Relaxed structures from a DFT study of Sb substituting for Si at the Σ5 (210)[001] symmetric tilt grain boundary in fluorite NiSi2

They can include metastable forms and reference structures, such as a clean host or a free molecule. Learned potentials proposed many of the starting structures, and made any amorphous part.

A slab (Ni84SbSi167), relaxed in r2SCAN with the first 42 atoms held:
252
Lattice="10.7722 0 0 5.3861 12.0437 0 0 0 38.74" pbc="T T F"
Si 4.012 5.509 17.195
Si 6.872 5.541 17.186
Si 9.374 5.605 17.165
Si 12.158 5.59 17.237
Si 12.091 11.531 17.195
Si 6.681 11.626 17.165
Si 9.465 11.612 17.237
Si 14.951 11.562 17.186
Ni 5.518 3.776 17.561
Ni 10.69 3.77 17.592
Ni 7.997 9.792 17.592
Ni 13.597 9.798 17.561
Si 9.658 1.778 18.172
Si 6.965 7.8 18.172
Si 6.601 1.78 18.279
Si 3.908 7.803 18.279
Si 2.777 2.06 18.673
Si 10.856 8.082 18.673
Si 12.164 4.05 19.293
Si 4.039 4.059 19.288
Ni 2.717 5.968 19.281
Si 9.471 10.072 19.293
Si 12.118 10.081 19.288
Ni 10.796 11.989 19.281
Si 9.286 4.133 19.361
Si 6.593 10.155 19.361
Si 6.804 3.947 19.474
Si 14.883 9.969 19.474
Ni 10.624 0.05 19.753
Ni 7.931 6.073 19.753
Si 1.223 1.742 20.458
Si 4.324 1.721 20.476
Ni 6.716 1.801 20.549
Si 9.167 1.834 20.487
Si 12.403 7.743 20.476
Ni 4.023 7.823 20.549
Si 9.302 7.764 20.458
Si 6.474 7.856 20.487
Ni 10.736 3.636 21.116
Ni 8.043 9.658 21.116
Ni 5.267 3.76 21.173
Ni 13.346 9.782 21.173
Si 9.52 1.741 6.506
Si 6.823 7.762 6.504
Si 1.123 2.022 6.762
Si 9.197 8.05 6.766
Ni 8.141 5.958 7.134
Ni 5.449 11.978 7.134
Si 9.703 4.141 7.476
Si 6.627 4.2 7.546
Si 7.013 10.16 7.474
Si 14.704 10.222 7.546
Si 4.102 4.181 7.629
Si 12.18 10.203 7.63
Ni 12.179 4.116 7.695
Ni 9.494 10.142 7.697
Ni 8.04 2.376 8.141
Ni 5.346 8.397 8.141
Ni 2.889 2.257 8.202
Ni 10.967 8.278 8.202
Si 4.144 0.375 8.549
Si 12.222 6.396 8.548
Si 6.701 0.517 8.59
Si 4.007 6.538 8.589
Si 1.444 0.544 8.796
Si 9.412 0.561 8.763
Si 6.718 6.584 8.763
Si 9.523 6.566 8.796
Ni 5.396 4.844 9.511
Ni 10.766 4.785 9.514
Ni 8.073 10.807 9.513
Ni 13.475 10.866 9.511
Si 1.412 3.01 9.841
Si 9.492 9.032 9.842
Si 6.741 3.011 9.898
Si 9.415 2.988 9.893
Si 4.047 9.033 9.897
Si 6.722 9.01 9.892
Si 4.097 2.995 9.951
Si 12.175 9.017 9.951
Ni 5.426 1.173 10.506
Ni 13.505 7.194 10.506
Ni 10.795 1.213 10.557
Ni 8.102 7.235 10.557
Si 4.047 5.437 11.183
Si 6.763 5.446 11.183
Si 9.431 5.43 11.173
Si 12.164 5.433 11.154
Si 6.738 11.451 11.173
Si 9.47 11.455 11.154
Si 12.126 11.459 11.184
Si 14.842 11.468 11.183
Ni 8.088 3.616 11.746
Ni 5.395 9.638 11.745
Ni 2.726 3.625 11.784
Ni 10.805 9.646 11.784
Si 1.365 1.843 12.321
Si 4.074 1.806 12.29
Si 6.751 1.804 12.295
Si 9.445 1.83 12.321
Si 4.058 7.826 12.295
Si 12.153 7.828 12.29
Si 6.752 7.852 12.321
Si 9.444 7.865 12.321
Ni 2.722 0.045 12.956
Ni 8.095 0.039 12.976
Ni 5.402 6.061 12.977
Ni 10.801 6.067 12.956
Si 6.739 4.251 13.522
Si 9.457 4.263 13.516
Si 6.763 10.285 13.516
Si 14.818 10.273 13.522
Si 4.06 4.25 13.58
Si 12.138 4.258 13.564
Si 9.445 10.28 13.564
Si 12.139 10.272 13.581
Ni 5.412 2.421 14.075
Ni 10.779 2.454 14.102
Ni 13.491 8.443 14.075
Ni 8.086 8.476 14.101
Si 1.38 0.693 14.746
Si 9.431 0.668 14.745
Si 6.738 6.69 14.745
Si 9.459 6.715 14.746
Si 6.758 0.648 14.755
Si 4.041 0.674 14.777
Si 4.065 6.67 14.755
Si 12.12 6.696 14.777
Ni 8.099 4.906 15.271
Ni 5.406 10.928 15.27
Ni 2.703 4.899 15.369
Ni 10.783 10.921 15.369
Si 4.08 3.054 15.939
Si 6.774 3.058 15.856
Si 9.422 3.099 15.858
Si 4.081 9.079 15.856
Si 6.729 9.121 15.858
Si 12.159 9.076 15.939
Si 12.107 3.089 15.955
Si 9.414 9.111 15.955
Ni 2.689 1.306 16.554
Ni 8.096 1.274 16.565
Ni 5.403 7.296 16.565
Ni 10.768 7.327 16.555
Si 12.157 5.449 21.506
Si 4.002 5.647 21.488
Si 9.463 11.471 21.505
Si 12.081 11.67 21.485
Si 9.383 5.471 21.586
Si 6.691 11.494 21.583
Si 6.712 5.464 21.668
Si 14.79 11.487 21.663
Ni 2.715 1.216 22.196
Ni 10.796 7.237 22.197
Ni 8.157 1.23 22.425
Ni 5.462 7.251 22.426
Si 1.354 3.011 22.844
Si 6.722 3.007 22.784
Si 9.435 9.033 22.84
Si 14.8 9.027 22.786
Si 4.016 3.033 22.876
Si 9.462 3.027 22.934
Si 6.769 9.049 22.931
Si 12.096 9.053 22.879
Ni 8.106 4.834 23.447
Ni 2.672 4.867 23.362
Ni 5.412 10.856 23.436
Ni 10.751 10.89 23.359
Si 1.387 0.597 24.015
Si 4.038 0.621 24.005
Si 9.472 6.618 24.019
Si 12.119 6.64 24.007
Si 6.736 0.591 24.079
Si 9.472 0.591 24.11
Si 4.043 6.611 24.079
Si 6.777 6.612 24.11
Ni 5.386 2.395 24.643
Ni 10.847 2.389 24.692
Ni 8.157 8.41 24.685
Ni 13.465 8.414 24.654
Si 4.047 4.213 25.195
Si 6.737 4.181 25.234
Si 9.46 4.191 25.246
Si 12.163 4.217 25.219
Si 6.769 10.215 25.233
Si 9.467 10.242 25.216
Si 12.126 10.236 25.192
Si 14.817 10.205 25.224
Ni 10.812 6.002 25.795
Ni 8.109 12.028 25.787
Ni 5.388 5.978 25.871
Ni 13.47 11.998 25.869
Si 4.074 1.768 26.445
Si 6.75 7.779 26.443
Si 1.392 1.755 26.467
Si 6.736 1.775 26.456
Si 9.44 1.754 26.453
Si 4.041 7.795 26.474
Si 9.479 7.779 26.458
Si 12.155 7.788 26.458
Ni 8.089 3.548 27.014
Ni 2.747 3.576 27.002
Ni 5.402 9.577 26.992
Ni 10.823 9.602 26.995
Si 9.425 5.373 27.582
Si 12.166 5.383 27.589
Si 6.73 11.401 27.585
Si 9.474 11.411 27.574
Si 6.738 5.336 27.683
Si 4.068 5.364 27.689
Si 12.151 11.38 27.683
Si 14.822 11.356 27.68
Ni 10.78 1.114 28.191
Ni 5.415 1.159 28.22
Ni 8.098 7.136 28.173
Ni 13.485 7.178 28.251
Si 1.336 2.928 28.794
Si 6.77 8.936 28.818
Si 9.422 8.948 28.797
Si 4.049 2.939 28.887
Si 9.447 2.909 28.855
Si 4.086 8.985 28.948
Si 12.127 8.972 28.882
Si 6.765 2.969 28.966
Ni 10.786 4.745 29.223
Ni 8.101 10.767 29.212
Ni 5.389 4.746 29.428
Ni 13.478 10.753 29.423
Si 3.986 0.486 29.989
Si 6.821 0.526 30.027
Si 12.075 6.486 30.011
Si 9.495 0.485 30.105
Si 6.814 6.503 30.082
Si 4.116 6.572 30.076
Si 1.233 0.37 30.215
Si 9.322 6.404 30.191
Ni 2.576 2.238 30.538
Ni 10.671 8.27 30.541
Ni 8.189 2.32 30.628
Ni 5.533 8.326 30.57
Si 9.59 4.099 31.181
Si 12.037 4.09 31.152
Si 6.913 10.098 31.162
Si 9.356 10.14 31.155
Si 4.049 4.013 31.253
Si 12.095 10.071 31.265
Ni 10.769 11.934 31.631
Ni 2.678 5.845 31.673
Si 6.513 1.883 32.073
Si 4.134 1.762 32.245
Si 12.149 7.734 32.24
Sb 3.998 7.855 32.548

A slab (Ni84SbSi167), relaxed in r2SCAN with the first 42 atoms held:
252
Lattice="10.7722 0 0 5.3861 12.0437 0 0 0 38.74" pbc="T T F"
Si 4.012 5.509 17.195
Si 6.872 5.541 17.186
Si 9.374 5.605 17.165
Si 12.158 5.59 17.237
Si 12.091 11.531 17.195
Si 6.681 11.626 17.165
Si 9.465 11.612 17.237
Si 14.951 11.562 17.186
Ni 5.518 3.776 17.561
Ni 10.69 3.77 17.592
Ni 7.997 9.792 17.592
Ni 13.597 9.798 17.561
Si 9.658 1.778 18.172
Si 6.965 7.8 18.172
Si 6.601 1.78 18.279
Si 3.908 7.803 18.279
Si 2.777 2.06 18.673
Si 10.856 8.082 18.673
Si 12.164 4.05 19.293
Si 4.039 4.059 19.288
Ni 2.717 5.968 19.281
Si 9.471 10.072 19.293
Si 12.118 10.081 19.288
Ni 10.796 11.989 19.281
Si 9.286 4.133 19.361
Si 6.593 10.155 19.361
Si 6.804 3.947 19.474
Si 14.883 9.969 19.474
Ni 10.624 0.05 19.753
Ni 7.931 6.073 19.753
Si 1.223 1.742 20.458
Si 4.324 1.721 20.476
Ni 6.716 1.801 20.549
Si 9.167 1.834 20.487
Si 12.403 7.743 20.476
Ni 4.023 7.823 20.549
Si 9.302 7.764 20.458
Si 6.474 7.856 20.487
Ni 10.736 3.636 21.116
Ni 8.043 9.658 21.116
Ni 5.267 3.76 21.173
Ni 13.346 9.782 21.173
Si 9.434 1.505 6.42
Si 6.733 7.801 6.479
Si 1.134 1.962 6.771
Si 9.118 8.145 6.784
Sb 9.843 4.16 7.01
Ni 8.046 6.062 7.089
Ni 5.467 11.922 7.138
Si 6.584 4.202 7.52
Si 7.049 10.135 7.475
Si 4.077 4.164 7.644
Si 12.158 10.208 7.636
Si 14.678 10.198 7.555
Ni 12.359 4.153 7.7
Ni 9.548 10.183 7.723
Ni 8.045 2.356 8.109
Ni 2.877 2.214 8.227
Ni 10.946 8.27 8.199
Ni 5.32 8.399 8.163
Si 12.221 6.404 8.547
Si 4.149 0.368 8.575
Si 6.7 0.524 8.598
Si 3.999 6.539 8.618
Si 1.442 0.512 8.815
Si 9.421 0.558 8.765
Si 6.688 6.589 8.775
Si 9.476 6.592 8.791
Ni 10.74 4.773 9.447
Ni 5.385 4.832 9.508
Ni 8.075 10.784 9.524
Ni 13.465 10.874 9.51
Si 1.404 3.015 9.846
Si 6.752 3.008 9.879
Si 9.407 2.968 9.901
Si 6.707 9.003 9.905
Si 9.494 9.022 9.86
Si 12.164 9.019 9.946
Si 14.804 9.039 9.918
Si 4.091 2.986 9.961
Ni 5.43 1.174 10.512
Ni 13.488 7.194 10.511
Ni 10.794 1.203 10.559
Ni 8.086 7.23 10.564
Si 9.423 5.413 11.141
Si 12.134 5.422 11.115
Si 4.038 5.438 11.184
Si 6.754 5.435 11.184
Si 6.737 11.443 11.181
Si 9.471 11.453 11.159
Si 12.122 11.458 11.194
Si 14.835 11.465 11.188
Ni 2.71 3.632 11.781
Ni 8.08 3.61 11.751
Ni 5.385 9.637 11.757
Ni 10.803 9.64 11.788
Si 1.36 1.842 12.32
Si 4.069 1.812 12.292
Si 6.747 1.803 12.299
Si 9.442 1.829 12.319
Si 4.046 7.822 12.298
Si 6.744 7.85 12.329
Si 12.147 7.821 12.295
Si 9.436 7.86 12.32
Ni 10.79 6.056 12.932
Ni 2.722 0.047 12.957
Ni 8.093 0.039 12.981
Ni 5.396 6.059 12.975
Si 6.734 4.25 13.525
Si 9.45 4.26 13.511
Si 6.761 10.286 13.52
Si 14.812 10.272 13.533
Si 4.049 4.25 13.578
Si 12.132 4.258 13.565
Si 9.443 10.278 13.568
Si 12.137 10.268 13.582
Ni 5.406 2.423 14.077
Ni 10.775 2.453 14.099
Ni 13.487 8.439 14.081
Ni 8.083 8.475 14.103
Si 1.378 0.693 14.747
Si 9.43 0.667 14.747
Si 6.735 6.688 14.743
Si 9.457 6.71 14.737
Si 4.039 0.674 14.78
Si 6.755 0.651 14.757
Si 4.061 6.668 14.757
Si 12.113 6.689 14.765
Ni 8.098 4.906 15.27
Ni 5.405 10.927 15.276
Ni 2.7 4.899 15.371
Ni 10.782 10.921 15.369
Si 4.076 3.056 15.941
Si 6.773 3.057 15.857
Si 9.421 3.099 15.858
Si 4.08 9.076 15.858
Si 6.728 9.119 15.86
Si 12.157 9.075 15.941
Si 12.105 3.089 15.954
Si 9.412 9.11 15.954
Ni 10.766 7.325 16.549
Ni 2.687 1.305 16.556
Ni 8.096 1.274 16.567
Ni 5.404 7.294 16.565
Si 12.157 5.448 21.507
Si 4.002 5.647 21.487
Si 9.464 11.471 21.507
Si 12.082 11.669 21.487
Si 9.384 5.472 21.585
Si 6.691 11.494 21.585
Si 6.712 5.463 21.666
Si 14.791 11.486 21.666
Ni 2.716 1.215 22.196
Ni 10.796 7.237 22.195
Ni 8.157 1.229 22.425
Ni 5.464 7.251 22.424
Si 1.356 3.011 22.842
Si 6.722 3.005 22.782
Si 9.435 9.033 22.842
Si 14.801 9.027 22.782
Si 4.016 3.033 22.877
Si 9.463 3.026 22.934
Si 6.771 9.048 22.934
Si 12.095 9.055 22.877
Ni 8.105 4.832 23.442
Ni 2.673 4.867 23.363
Ni 5.412 10.853 23.442
Ni 10.752 10.889 23.364
Si 1.389 0.596 24.016
Si 4.038 0.62 24.006
Si 9.468 6.618 24.016
Si 12.117 6.642 24.006
Si 6.737 0.591 24.078
Si 9.473 0.592 24.109
Si 4.044 6.613 24.078
Si 6.78 6.614 24.109
Ni 5.387 2.395 24.643
Ni 13.466 8.416 24.643
Ni 10.851 2.389 24.69
Ni 8.158 8.411 24.69
Si 4.049 4.213 25.195
Si 6.74 4.181 25.232
Si 9.461 4.191 25.241
Si 12.161 4.219 25.22
Si 6.768 10.213 25.241
Si 9.468 10.241 25.22
Si 12.128 10.235 25.195
Si 14.819 10.203 25.232
Ni 10.803 6.004 25.789
Ni 8.11 12.026 25.789
Ni 5.393 5.979 25.868
Ni 13.472 12 25.869
Si 4.073 1.769 26.445
Si 12.152 7.791 26.445
Si 1.395 1.757 26.467
Si 6.737 1.776 26.458
Si 9.444 1.756 26.451
Si 4.044 7.798 26.457
Si 6.751 7.778 26.451
Si 9.474 7.779 26.468
Ni 2.747 3.577 27.003
Ni 8.097 3.551 27.009
Ni 5.404 9.572 27.009
Ni 10.826 9.599 27.003
Si 9.424 5.381 27.587
Si 12.163 5.386 27.581
Si 6.731 11.403 27.587
Si 9.47 11.408 27.581
Si 6.749 5.339 27.677
Si 4.069 5.363 27.678
Si 12.148 11.384 27.678
Si 14.828 11.361 27.677
Ni 10.785 1.12 28.19
Ni 5.409 1.159 28.22
Ni 8.092 7.142 28.191
Ni 13.489 7.181 28.22
Si 1.337 2.936 28.802
Si 9.417 8.958 28.802
Si 4.052 2.943 28.888
Si 9.452 2.913 28.852
Si 6.759 8.934 28.852
Si 12.131 8.965 28.888
Si 6.771 2.967 28.96
Si 4.078 8.989 28.96
Ni 10.788 4.751 29.22
Ni 8.095 10.773 29.221
Ni 5.402 4.742 29.41
Ni 13.482 10.764 29.411
Si 3.985 0.49 29.995
Si 6.826 0.529 30.021
Si 12.065 6.512 29.995
Si 4.133 6.551 30.021
Si 9.499 0.49 30.104
Si 6.806 6.512 30.104
Si 1.239 0.382 30.211
Si 9.318 6.404 30.211
Ni 2.582 2.253 30.549
Ni 10.661 8.275 30.549
Ni 8.194 2.323 30.626
Ni 5.5 8.345 30.626
Si 9.597 4.099 31.178
Si 12.043 4.114 31.16
Si 6.904 10.121 31.179
Si 9.35 10.136 31.16
Si 4.048 4.039 31.253
Si 12.127 10.062 31.253
Ni 2.701 5.902 31.625
Ni 10.78 11.925 31.626
Si 6.528 1.872 32.073
Si 3.837 7.892 32.075
Si 4.156 1.774 32.236
Si 12.236 7.796 32.236

A slab (Ni84SbSi167), relaxed in r2SCAN with the first 42 atoms held:
252
Lattice="10.7722 0 0 5.3861 12.0437 0 0 0 38.74" pbc="T T F"
Si 4.012 5.509 17.195
Si 6.872 5.541 17.186
Si 9.374 5.605 17.165
Si 12.158 5.59 17.237
Si 12.091 11.531 17.195
Si 6.681 11.626 17.165
Si 9.465 11.612 17.237
Si 14.951 11.562 17.186
Ni 5.518 3.776 17.561
Ni 10.69 3.77 17.592
Ni 7.997 9.792 17.592
Ni 13.597 9.798 17.561
Si 9.658 1.778 18.172
Si 6.965 7.8 18.172
Si 6.601 1.78 18.279
Si 3.908 7.803 18.279
Si 2.777 2.06 18.673
Si 10.856 8.082 18.673
Si 12.164 4.05 19.293
Si 4.039 4.059 19.288
Ni 2.717 5.968 19.281
Si 9.471 10.072 19.293
Si 12.118 10.081 19.288
Ni 10.796 11.989 19.281
Si 9.286 4.133 19.361
Si 6.593 10.155 19.361
Si 6.804 3.947 19.474
Si 14.883 9.969 19.474
Ni 10.624 0.05 19.753
Ni 7.931 6.073 19.753
Si 1.223 1.742 20.458
Si 4.324 1.721 20.476
Ni 6.716 1.801 20.549
Si 9.167 1.834 20.487
Si 12.403 7.743 20.476
Ni 4.023 7.823 20.549
Si 9.302 7.764 20.458
Si 6.474 7.856 20.487
Ni 10.736 3.636 21.116
Ni 8.043 9.658 21.116
Ni 5.267 3.76 21.173
Ni 13.346 9.782 21.173
Sb 1.393 1.931 6.187
Si 9.529 1.704 6.535
Si 6.786 7.739 6.494
Si 9.157 8.08 6.78
Ni 8.127 5.978 7.136
Ni 5.438 11.882 7.108
Si 9.65 4.177 7.495
Si 7.034 10.11 7.472
Si 14.671 10.188 7.55
Si 4.128 4.145 7.628
Si 6.654 4.198 7.552
Si 12.147 10.207 7.643
Ni 12.092 4.074 7.671
Ni 9.525 10.157 7.709
Ni 8.078 2.372 8.145
Ni 5.319 8.37 8.144
Ni 2.904 2.26 8.249
Ni 10.956 8.264 8.208
Si 12.209 6.373 8.547
Si 4.154 0.378 8.563
Si 6.715 0.53 8.621
Si 3.988 6.504 8.576
Si 9.43 0.523 8.75
Si 1.429 0.56 8.748
Si 6.707 6.581 8.771
Si 9.517 6.564 8.799
Ni 5.405 4.828 9.513
Ni 10.761 4.78 9.52
Ni 8.062 10.807 9.498
Ni 13.467 10.858 9.511
Si 1.408 3 9.833
Si 9.489 9.033 9.848
Si 6.753 2.995 9.899
Si 9.417 2.994 9.913
Si 4.039 9.023 9.901
Si 6.711 9.003 9.885
Si 4.101 2.996 9.977
Si 12.17 9.004 9.952
Ni 5.425 1.168 10.519
Ni 10.787 1.206 10.534
Ni 13.504 7.184 10.506
Ni 8.1 7.236 10.557
Si 9.459 11.45 11.15
Si 4.045 5.428 11.18
Si 6.763 5.444 11.188
Si 9.425 5.428 11.178
Si 12.159 5.429 11.157
Si 6.738 11.45 11.163
Si 12.123 11.453 11.188
Si 14.842 11.461 11.178
Ni 5.393 9.634 11.744
Ni 2.718 3.625 11.793
Ni 8.081 3.615 11.757
Ni 10.801 9.642 11.784
Si 1.361 1.836 12.308
Si 4.07 1.804 12.296
Si 6.748 1.803 12.305
Si 9.446 1.825 12.315
Si 4.054 7.822 12.295
Si 6.747 7.848 12.321
Si 12.151 7.822 12.291
Si 9.44 7.862 12.323
Ni 2.718 0.041 12.957
Ni 8.098 0.037 12.972
Ni 5.396 6.056 12.977
Ni 10.796 6.065 12.959
Si 6.734 4.248 13.528
Si 9.453 4.262 13.519
Si 6.76 10.284 13.514
Si 14.818 10.269 13.521
Si 4.056 4.247 13.586
Si 12.134 4.258 13.57
Si 9.443 10.278 13.565
Si 12.137 10.27 13.579
Ni 5.406 2.417 14.082
Ni 10.777 2.45 14.095
Ni 13.488 8.442 14.075
Ni 8.082 8.475 14.101
Si 1.379 0.69 14.746
Si 9.431 0.666 14.744
Si 6.736 6.687 14.744
Si 9.456 6.714 14.748
Si 6.759 0.646 14.753
Si 4.036 0.671 14.778
Si 4.062 6.669 14.756
Si 12.118 6.695 14.777
Ni 8.098 4.905 15.274
Ni 5.404 10.926 15.271
Ni 2.702 4.899 15.373
Ni 10.783 10.92 15.368
Si 4.078 3.053 15.943
Si 6.772 3.056 15.858
Si 9.423 3.097 15.857
Si 4.079 9.078 15.855
Si 6.728 9.121 15.858
Si 12.159 9.076 15.94
Si 12.106 3.087 15.952
Si 9.412 9.11 15.954
Ni 2.686 1.305 16.556
Ni 8.096 1.273 16.564
Ni 5.403 7.295 16.564
Ni 10.767 7.327 16.555
Si 12.157 5.449 21.507
Si 4.002 5.647 21.486
Si 9.464 11.47 21.507
Si 12.081 11.669 21.487
Si 9.384 5.471 21.585
Si 6.69 11.493 21.585
Si 6.712 5.463 21.666
Si 14.791 11.485 21.666
Ni 2.716 1.215 22.196
Ni 10.795 7.237 22.196
Ni 8.157 1.228 22.425
Ni 5.465 7.25 22.425
Si 1.356 3.01 22.842
Si 6.722 3.004 22.782
Si 9.435 9.032 22.842
Si 14.801 9.026 22.782
Si 4.016 3.032 22.877
Si 9.464 3.026 22.934
Si 6.771 9.048 22.934
Si 12.095 9.053 22.876
Ni 8.105 4.831 23.442
Ni 2.673 4.866 23.364
Ni 5.412 10.853 23.442
Ni 10.752 10.888 23.364
Si 1.39 0.595 24.016
Si 4.038 0.619 24.006
Si 9.468 6.617 24.017
Si 12.117 6.641 24.006
Si 6.737 0.59 24.079
Si 9.473 0.591 24.109
Si 4.044 6.612 24.078
Si 6.78 6.613 24.11
Ni 5.387 2.394 24.643
Ni 13.467 8.415 24.643
Ni 10.851 2.388 24.69
Ni 8.158 8.41 24.691
Si 4.049 4.212 25.195
Si 6.74 4.18 25.232
Si 9.461 4.19 25.241
Si 12.161 4.218 25.221
Si 6.768 10.212 25.241
Si 9.468 10.24 25.221
Si 12.128 10.234 25.195
Si 14.819 10.202 25.232
Ni 10.804 6.003 25.79
Ni 8.111 12.025 25.79
Ni 5.393 5.977 25.869
Ni 13.473 11.999 25.869
Si 4.073 1.768 26.446
Si 12.152 7.79 26.445
Si 1.395 1.756 26.468
Si 6.738 1.775 26.458
Si 9.445 1.755 26.452
Si 4.045 7.797 26.458
Si 6.751 7.777 26.452
Si 9.475 7.778 26.468
Ni 8.097 3.549 27.009
Ni 2.747 3.575 27.003
Ni 5.404 9.571 27.009
Ni 10.826 9.597 27.003
Si 9.425 5.38 27.587
Si 12.163 5.385 27.581
Si 6.732 11.401 27.587
Si 9.47 11.406 27.581
Si 6.749 5.338 27.677
Si 4.07 5.361 27.678
Si 12.149 11.383 27.678
Si 14.829 11.36 27.677
Ni 10.786 1.119 28.191
Ni 5.41 1.157 28.22
Ni 8.093 7.14 28.191
Ni 13.489 7.179 28.22
Si 1.338 2.935 28.802
Si 9.417 8.956 28.802
Si 4.052 2.942 28.889
Si 9.452 2.911 28.853
Si 6.759 8.933 28.853
Si 12.131 8.964 28.889
Si 6.772 2.965 28.96
Si 4.079 8.987 28.961
Ni 10.789 4.75 29.221
Ni 8.096 10.771 29.221
Ni 5.403 4.74 29.411
Ni 13.482 10.762 29.411
Si 3.986 0.488 29.995
Si 6.827 0.528 30.021
Si 4.133 6.549 30.021
Si 12.065 6.51 29.996
Si 9.499 0.489 30.105
Si 6.806 6.51 30.105
Si 1.24 0.381 30.212
Si 9.318 6.402 30.211
Ni 2.583 2.251 30.549
Ni 10.662 8.273 30.549
Ni 8.194 2.322 30.627
Ni 5.502 8.342 30.627
Si 9.598 4.098 31.179
Si 12.044 4.112 31.161
Si 6.905 10.12 31.179
Si 9.351 10.134 31.161
Si 4.049 4.037 31.254
Si 12.128 10.06 31.254
Ni 2.702 5.901 31.626
Ni 10.78 11.923 31.625
Si 6.529 1.87 32.075
Si 3.837 7.891 32.075
Si 4.157 1.772 32.237
Si 12.236 7.795 32.236
